Relaxed structures from a DFT study of these cases:
- Co in place of one Ir atom in the top plane of the Ir(100) surface
- Co in place of one Ir atom 1.8 Å below the Ir(100) surface
- Co in place of one Ir atom 3.8 Å below the Ir(100) surface

They can include metastable forms, forms that only their symmetry keeps from distorting, and reference structures, such as a clean host or a free molecule. Many lattices were held, and may come from another functional. Learned potentials proposed many of the starting structures, and made any amorphous part.

A slab (1 Co and 47 Ir atoms, net moment 1.5 μB), relaxed in rev-vdW-DF2 with the first 16 atoms held:
48
Lattice="7.7231 0 0 0 7.7231 0 0 0 23.2" pbc="T T F"
Ir 1.931 0 5.5
Ir 5.792 0 5.5
Ir 0 1.931 5.5
Ir 3.862 1.931 5.5
Ir 1.931 3.862 5.5
Ir 5.792 3.862 5.5
Ir 0 5.792 5.5
Ir 3.862 5.792 5.5
Ir 0 0 7.431
Ir 3.862 0 7.431
Ir 1.931 1.931 7.431
Ir 5.792 1.931 7.431
Ir 0 3.862 7.431
Ir 3.862 3.862 7.431
Ir 1.931 5.792 7.431
Ir 5.792 5.792 7.431
Ir 5.792 -0.001 9.352
Ir 3.864 1.931 9.356
Ir 7.721 1.931 9.356
Ir 1.931 3.864 9.356
Ir 5.792 3.863 9.352
Ir 3.863 5.792 9.351
Ir 7.722 5.792 9.352
Ir 1.931 7.721 9.356
Ir 7.722 0 11.287
Ir 1.93 1.931 11.288
Ir 5.792 1.931 11.279
Ir 3.862 3.862 11.287
Ir 7.722 3.862 11.287
Ir 1.931 5.793 11.279
Ir 5.792 5.792 11.289
Ir 3.862 7.722 11.287
Ir 1.931 0.019 13.243
Ir 5.792 0.008 13.222
Ir 0.018 1.931 13.243
Ir 3.843 1.931 13.243
Ir 1.931 3.843 13.243
Ir 5.792 3.854 13.222
Ir 0.008 5.793 13.222
Ir 3.853 5.792 13.222
Co 1.931 1.931 14.972
Ir 5.792 1.932 15.048
Ir 3.865 3.865 15.044
Ir 7.72 3.865 15.044
Ir 1.931 5.793 15.048
Ir 5.792 5.792 15.047
Ir 3.865 7.72 15.044
Ir 7.719 7.72 15.044

A slab (1 Co and 47 Ir atoms, net moment 1.3 μB), relaxed in rev-vdW-DF2 with the first 16 atoms held:
48
Lattice="7.7231 0 0 0 7.7231 0 0 0 23.2" pbc="T T F"
Ir 1.931 0 5.5
Ir 5.792 0 5.5
Ir 0 1.931 5.5
Ir 3.862 1.931 5.5
Ir 1.931 3.862 5.5
Ir 5.792 3.862 5.5
Ir 0 5.792 5.5
Ir 3.862 5.792 5.5
Ir 0 0 7.431
Ir 3.862 0 7.431
Ir 1.931 1.931 7.431
Ir 5.792 1.931 7.431
Ir 0 3.862 7.431
Ir 3.862 3.862 7.431
Ir 1.931 5.792 7.431
Ir 5.792 5.792 7.431
Ir 5.793 0 9.35
Ir 1.931 0 9.358
Ir 0.001 1.931 9.351
Ir 3.861 1.931 9.351
Ir 1.931 3.862 9.357
Ir 5.792 3.862 9.358
Ir 0.001 5.792 9.351
Ir 3.861 5.792 9.351
Ir 3.863 0 11.277
Ir 7.721 0.001 11.277
Ir 1.931 1.943 11.295
Ir 5.792 1.93 11.277
Ir 0.012 3.862 11.295
Ir 3.849 3.862 11.295
Ir 1.931 5.78 11.295
Ir 5.792 5.794 11.277
Ir 1.931 0.001 13.226
Ir 5.792 0 13.235
Ir 0.004 1.936 13.211
Ir 3.857 1.936 13.21
Co 1.93 3.862 13.188
Ir 5.792 3.862 13.225
Ir 0.004 5.789 13.21
Ir 3.857 5.789 13.211
Ir 0.006 0.001 15.047
Ir 3.855 0.001 15.047
Ir 5.792 1.938 15.047
Ir 1.93 1.984 15.002
Ir 0.052 3.863 15.002
Ir 3.809 3.862 15.002
Ir 1.93 5.741 15.002
Ir 5.792 5.787 15.047

A slab (1 Co and 47 Ir atoms, net moment 1 μB), relaxed in rev-vdW-DF2 with the first 16 atoms held:
48
Lattice="7.7231 0 0 0 7.7231 0 0 0 23.2" pbc="T T F"
Ir 1.931 0 5.5
Ir 5.792 0 5.5
Ir 0 1.931 5.5
Ir 3.862 1.931 5.5
Ir 1.931 3.862 5.5
Ir 5.792 3.862 5.5
Ir 0 5.792 5.5
Ir 3.862 5.792 5.5
Ir 0 0 7.431
Ir 3.862 0 7.431
Ir 1.931 1.931 7.431
Ir 5.792 1.931 7.431
Ir 0 3.862 7.431
Ir 3.862 3.862 7.431
Ir 1.931 5.792 7.431
Ir 5.792 5.792 7.431
Ir 1.933 0 9.344
Ir 5.79 0 9.344
Ir 0 1.933 9.344
Ir 0 5.79 9.344
Ir 3.861 1.946 9.361
Ir 1.946 3.862 9.361
Ir 5.777 3.862 9.361
Ir 3.861 5.777 9.361
Ir 0 0 11.273
Ir 3.861 0 11.272
Ir 1.94 1.941 11.27
Ir 5.782 1.941 11.27
Ir -0.001 3.862 11.272
Co 3.861 3.862 11.267
Ir 1.94 5.783 11.27
Ir 5.782 5.783 11.27
Ir 1.929 0.001 13.214
Ir 5.792 0.001 13.214
Ir 3.861 1.949 13.193
Ir 7.722 1.931 13.214
Ir 1.947 3.862 13.193
Ir 5.774 3.862 13.193
Ir 3.861 5.776 13.193
Ir 7.722 5.794 13.214
Ir 3.861 0.001 15.018
Ir 7.722 0.001 15.041
Ir 1.933 1.934 15.036
Ir 5.789 1.934 15.036
Ir 3.86 3.863 15.034
Ir 7.722 3.862 15.018
Ir 1.933 5.791 15.036
Ir 5.789 5.791 15.036
